Relaxed surfaces of HfMoC2 (P63/mmc)

Miller indices refer to the conventional cell with roughly a = 3.1 Å, c = 10.6 Å. A slab's termination, or an adsorbate's site, needn't be the most stable one. Unless it was free, the lattice is the bulk crystal's, which may come from another functional.

A (10-10) slab (12 C, 6 Hf and 6 Mo atoms), relaxed in RPBE:
24
Lattice="3.1495 0 0 0 10.645 0 0 0 24.0919" pbc="T T F"
Mo 1.575 7.984 7.77
C 0 6.679 8.405
C 0 9.289 8.405
Hf 1.575 5.341 9.338
Hf 1.575 10.627 9.338
C 0 1.399 10.187
C 0 3.924 10.187
Mo 0 7.984 10.271
Mo 1.575 2.661 11.092
C 1.575 6.688 11.119
C 1.575 9.28 11.119
Hf 0 0 12.046
Hf 0 5.323 12.046
C 1.575 1.365 12.973
C 1.575 3.957 12.973
Mo 1.575 7.984 13
Mo 0 2.661 13.821
C 0 6.721 13.905
C 0 9.246 13.905
Hf 1.575 0.018 14.754
Hf 1.575 5.304 14.754
C 0 1.356 15.687
C 0 3.967 15.687
Mo 1.575 2.661 16.322

A (10-10) slab with N added as an adsorbate (24 C, 12 Hf, 12 Mo and 1 N atoms), relaxed in RPBE with the first 32 atoms held:
49
Lattice="6.2991 0 0 0 10.645 0 0 0 24.0919" pbc="T T F"
Mo 1.575 7.984 6.52
Mo 4.724 7.984 6.52
C 0 6.679 7.155
C 3.15 6.679 7.155
C 0 9.289 7.155
C 3.15 9.289 7.155
Hf 1.575 5.341 8.088
Hf 4.724 5.341 8.088
Hf 1.575 10.627 8.088
Hf 4.724 10.627 8.088
C 0 1.399 8.937
C 3.15 1.399 8.937
C 0 3.924 8.937
C 3.15 3.924 8.937
Mo 0 7.984 9.021
Mo 3.15 7.984 9.021
Mo 1.575 2.661 9.842
Mo 4.724 2.661 9.842
C 1.575 6.688 9.869
C 4.724 6.688 9.869
C 1.575 9.28 9.869
C 4.724 9.28 9.869
Hf 0 0 10.796
Hf 3.15 0 10.796
Hf 0 5.323 10.796
Hf 3.15 5.323 10.796
C 1.575 1.365 11.723
C 4.724 1.365 11.723
C 1.575 3.957 11.723
C 4.724 3.957 11.723
Mo 1.575 7.984 11.75
Mo 4.724 7.984 11.75
Mo 0 2.661 12.524
Mo 3.15 2.661 12.578
C 0 6.718 12.659
C 3.15 6.726 12.656
C 0 9.249 12.659
C 3.15 9.241 12.656
Hf 1.593 0.036 13.506
Hf 4.706 0.036 13.507
Hf 1.593 5.287 13.506
Hf 4.706 5.287 13.506
C 0 1.368 14.319
C 0 3.955 14.319
C 3.149 1.386 14.496
C 3.149 3.938 14.496
Mo 1.396 2.662 15.209
Mo 4.903 2.662 15.209
N 6.297 2.662 16.547

A (10-10) slab with N added as an adsorbate (24 C, 12 Hf, 12 Mo and 1 N atoms), relaxed in RPBE with the first 32 atoms held:
49
Lattice="6.2991 0 0 0 10.645 0 0 0 24.0919" pbc="T T F"
Mo 1.575 7.984 6.52
Mo 4.724 7.984 6.52
C 0 6.679 7.155
C 3.15 6.679 7.155
C 0 9.289 7.155
C 3.15 9.289 7.155
Hf 1.575 5.341 8.088
Hf 4.724 5.341 8.088
Hf 1.575 10.627 8.088
Hf 4.724 10.627 8.088
C 0 1.399 8.937
C 3.15 1.399 8.937
C 0 3.924 8.937
C 3.15 3.924 8.937
Mo 0 7.984 9.021
Mo 3.15 7.984 9.021
Mo 1.575 2.661 9.842
Mo 4.724 2.661 9.842
C 1.575 6.688 9.869
C 4.724 6.688 9.869
C 1.575 9.28 9.869
C 4.724 9.28 9.869
Hf 0 0 10.796
Hf 3.15 0 10.796
Hf 0 5.323 10.796
Hf 3.15 5.323 10.796
C 1.575 1.365 11.723
C 4.724 1.365 11.723
C 1.575 3.957 11.723
C 4.724 3.957 11.723
Mo 1.575 7.984 11.75
Mo 4.724 7.984 11.75
Mo 0 2.685 12.549
Mo 3.15 2.659 12.588
C 3.15 6.726 12.645
C 0 9.238 12.65
C 0 6.719 12.658
C 3.15 9.255 12.673
Hf 1.579 5.308 13.506
Hf 4.72 5.308 13.506
Hf 1.583 10.624 13.495
Hf 4.716 10.623 13.495
C 0 3.889 14.339
C 3.15 1.342 14.424
C 3.15 4.041 14.502
C 0 0.982 14.949
Mo 1.634 2.64 15.071
Mo 4.666 2.64 15.071
N 0 1.71 16.057

A (10-10) slab with N added as an adsorbate (24 C, 12 Hf, 12 Mo and 1 N atoms), relaxed in RPBE with the first 32 atoms held:
49
Lattice="6.2991 0 0 0 10.645 0 0 0 24.0919" pbc="T T F"
Mo 1.575 7.984 6.52
Mo 4.724 7.984 6.52
C 0 6.679 7.155
C 3.15 6.679 7.155
C 0 9.289 7.155
C 3.15 9.289 7.155
Hf 1.575 5.341 8.088
Hf 4.724 5.341 8.088
Hf 1.575 10.627 8.088
Hf 4.724 10.627 8.088
C 0 1.399 8.937
C 3.15 1.399 8.937
C 0 3.924 8.937
C 3.15 3.924 8.937
Mo 0 7.984 9.021
Mo 3.15 7.984 9.021
Mo 1.575 2.661 9.842
Mo 4.724 2.661 9.842
C 1.575 6.688 9.869
C 4.724 6.688 9.869
C 1.575 9.28 9.869
C 4.724 9.28 9.869
Hf 0 0 10.796
Hf 3.15 0 10.796
Hf 0 5.323 10.796
Hf 3.15 5.323 10.796
C 1.575 1.365 11.723
C 4.724 1.365 11.723
C 1.575 3.957 11.723
C 4.724 3.957 11.723
Mo 1.575 7.984 11.75
Mo 4.724 7.984 11.75
Mo 3.141 2.661 12.548
Mo 0.008 2.661 12.552
C 0.005 6.728 12.652
C 3.145 6.727 12.653
C 0.005 9.24 12.652
C 3.145 9.24 12.653
Hf 1.575 0.037 13.532
Hf 4.725 0.019 13.493
Hf 1.575 5.286 13.532
Hf 4.725 5.303 13.493
C 6.279 1.346 14.435
C 3.17 1.352 14.425
C 3.17 3.97 14.425
C 6.279 3.976 14.435
Mo 4.729 2.661 15.061
Mo 1.58 2.661 15.261
N 1.622 2.661 16.962

A (10-12) slab (12 C, 6 Hf and 6 Mo atoms), relaxed in RPBE:
24
Lattice="3.1495 0 0 0 11.9614 0 0 0 22.7417" pbc="T T F"
C 0 6.952 7.625
C 1.575 3.861 8.675
Mo 0 5.42 8.709
Hf 1.575 8.078 8.795
Hf 0 2.304 8.96
C 1.575 0.513 9.088
Mo 0 11.141 9.52
C 1.575 6.157 10.003
C 0 9.039 10.2
Mo 1.575 4.203 11.1
C 0 2.654 11.165
Hf 1.575 1.005 11.371
Hf 0 6.986 11.371
Mo 1.575 9.768 11.642
C 0 11.317 11.577
C 0 4.932 12.541
C 1.575 7.814 12.739
Mo 0 2.83 13.221
C 1.575 1.497 13.654
Hf 0 11.667 13.781
Hf 1.575 5.893 13.947
Mo 0 8.551 14.033
C 1.575 10.11 14.067
C 0 7.019 15.117

A (10-12) slab with N added as an adsorbate (24 C, 12 Hf, 12 Mo and 1 N atoms), relaxed in RPBE with the first 30 atoms held:
49
Lattice="6.2991 0 0 0 11.9614 0 0 0 22.7417" pbc="T T F"
C 0 6.952 6.375
C 3.15 6.952 6.375
C 1.575 3.861 7.425
C 4.724 3.861 7.425
Mo 0 5.42 7.459
Mo 3.15 5.42 7.459
Hf 1.575 8.078 7.545
Hf 4.724 8.078 7.545
Hf 0 2.304 7.71
Hf 3.15 2.304 7.71
C 1.575 0.513 7.838
C 4.724 0.513 7.838
Mo 0 11.141 8.27
Mo 3.15 11.141 8.27
C 1.575 6.157 8.753
C 4.724 6.157 8.753
C 0 9.039 8.95
C 3.15 9.039 8.95
Mo 1.575 4.203 9.85
Mo 4.724 4.203 9.85
C 0 2.654 9.915
C 3.15 2.654 9.915
Hf 1.575 1.005 10.121
Hf 4.724 1.005 10.121
Hf 0 6.986 10.121
Hf 3.15 6.986 10.121
C 0 11.317 10.327
C 3.15 11.317 10.327
Mo 1.575 9.768 10.392
Mo 4.724 9.768 10.392
C 0.022 4.955 11.251
C 3.127 4.955 11.251
C 1.575 7.8 11.487
C 4.724 7.841 11.453
Mo 3.199 2.886 12.055
Mo 6.25 2.886 12.055
C 4.724 1.304 12.338
C 1.575 1.514 12.453
Hf 0 11.66 12.539
Hf 3.15 11.66 12.539
Hf 4.724 5.674 12.748
Hf 1.575 5.912 12.711
Mo 3.164 8.523 12.78
Mo 6.285 8.523 12.78
C 1.575 10.075 12.807
C 4.724 10.082 12.82
N 4.724 3.618 13.235
C 3.158 7.002 13.865
C 6.291 7.002 13.865

A (10-12) slab with N added as an adsorbate (24 C, 12 Hf, 12 Mo and 1 N atoms), relaxed in RPBE with the first 30 atoms held:
49
Lattice="6.2991 0 0 0 11.9614 0 0 0 22.7417" pbc="T T F"
C 0 6.952 6.375
C 3.15 6.952 6.375
C 1.575 3.861 7.425
C 4.724 3.861 7.425
Mo 0 5.42 7.459
Mo 3.15 5.42 7.459
Hf 1.575 8.078 7.545
Hf 4.724 8.078 7.545
Hf 0 2.304 7.71
Hf 3.15 2.304 7.71
C 1.575 0.513 7.838
C 4.724 0.513 7.838
Mo 0 11.141 8.27
Mo 3.15 11.141 8.27
C 1.575 6.157 8.753
C 4.724 6.157 8.753
C 0 9.039 8.95
C 3.15 9.039 8.95
Mo 1.575 4.203 9.85
Mo 4.724 4.203 9.85
C 0 2.654 9.915
C 3.15 2.654 9.915
Hf 1.575 1.005 10.121
Hf 4.724 1.005 10.121
Hf 0 6.986 10.121
Hf 3.15 6.986 10.121
C 0 11.317 10.327
C 3.15 11.317 10.327
Mo 1.575 9.768 10.392
Mo 4.724 9.768 10.392
C 3.142 4.936 11.274
C 6.295 4.933 11.275
C 4.727 7.797 11.496
C 1.545 7.857 11.53
Mo 0.003 2.854 11.962
Mo 3.16 2.852 11.963
C 1.586 1.547 12.361
C 4.74 1.459 12.412
Hf 3.2 11.763 12.578
Hf 6.292 11.755 12.601
Hf 1.557 5.874 12.681
Hf 4.711 5.862 12.686
Mo 3.097 8.529 12.841
Mo 6.205 8.482 12.801
C 4.778 10.138 12.859
C 1.895 10.003 13.798
C 6.268 6.945 13.867
C 3.119 6.977 13.875
N 1.544 11.14 14.164

A (10-12) slab with N added as an adsorbate (24 C, 12 Hf, 12 Mo and 1 N atoms), relaxed in RPBE with the first 30 atoms held:
49
Lattice="6.2991 0 0 0 11.9614 0 0 0 22.7417" pbc="T T F"
C 0 6.952 6.375
C 3.15 6.952 6.375
C 1.575 3.861 7.425
C 4.724 3.861 7.425
Mo 0 5.42 7.459
Mo 3.15 5.42 7.459
Hf 1.575 8.078 7.545
Hf 4.724 8.078 7.545
Hf 0 2.304 7.71
Hf 3.15 2.304 7.71
C 1.575 0.513 7.838
C 4.724 0.513 7.838
Mo 0 11.141 8.27
Mo 3.15 11.141 8.27
C 1.575 6.157 8.753
C 4.724 6.157 8.753
C 0 9.039 8.95
C 3.15 9.039 8.95
Mo 1.575 4.203 9.85
Mo 4.724 4.203 9.85
C 0 2.654 9.915
C 3.15 2.654 9.915
Hf 1.575 1.005 10.121
Hf 4.724 1.005 10.121
Hf 0 6.986 10.121
Hf 3.15 6.986 10.121
C 0 11.317 10.327
C 3.15 11.317 10.327
Mo 1.575 9.768 10.392
Mo 4.724 9.768 10.392
C 3.151 4.954 11.29
C 6.297 4.954 11.29
C 1.575 7.805 11.491
C 4.724 7.816 11.494
Mo 3.231 2.868 11.971
Mo 6.218 2.868 11.971
C 4.724 1.463 12.398
Hf 3.152 11.63 12.543
Hf 6.296 11.63 12.543
C 1.575 1.535 12.647
Hf 1.575 5.854 12.71
Hf 4.724 5.892 12.704
Mo 3.151 8.529 12.788
Mo 6.298 8.529 12.788
C 1.575 10.091 12.792
C 4.724 10.106 12.856
N 1.575 2.852 13.229
C 0.006 6.995 13.865
C 3.144 6.995 13.865

A (10-12) slab with N added as an adsorbate (24 C, 12 Hf, 12 Mo and 1 N atoms), relaxed in RPBE with the first 30 atoms held:
49
Lattice="6.2991 0 0 0 11.9614 0 0 0 22.7417" pbc="T T F"
C 0 6.952 6.375
C 3.15 6.952 6.375
C 1.575 3.861 7.425
C 4.724 3.861 7.425
Mo 0 5.42 7.459
Mo 3.15 5.42 7.459
Hf 1.575 8.078 7.545
Hf 4.724 8.078 7.545
Hf 0 2.304 7.71
Hf 3.15 2.304 7.71
C 1.575 0.513 7.838
C 4.724 0.513 7.838
Mo 0 11.141 8.27
Mo 3.15 11.141 8.27
C 1.575 6.157 8.753
C 4.724 6.157 8.753
C 0 9.039 8.95
C 3.15 9.039 8.95
Mo 1.575 4.203 9.85
Mo 4.724 4.203 9.85
C 0 2.654 9.915
C 3.15 2.654 9.915
Hf 1.575 1.005 10.121
Hf 4.724 1.005 10.121
Hf 0 6.986 10.121
Hf 3.15 6.986 10.121
C 0 11.317 10.327
C 3.15 11.317 10.327
Mo 1.575 9.768 10.392
Mo 4.724 9.768 10.392
C 0 4.921 11.3
C 3.15 4.926 11.282
C 1.575 7.822 11.491
C 4.724 7.822 11.491
Mo 0 2.827 11.968
Mo 3.15 2.831 11.96
C 1.576 1.49 12.406
C 4.723 1.49 12.406
Hf 0 11.67 12.52
Hf 3.149 11.707 12.525
Hf 1.568 5.863 12.675
Hf 4.731 5.863 12.675
Mo 0 8.535 12.794
Mo 3.15 8.642 12.779
C 1.583 10.105 12.793
C 4.716 10.104 12.792
C 0 6.975 13.848
C 3.15 7.126 14.121
N 3.15 5.921 14.446
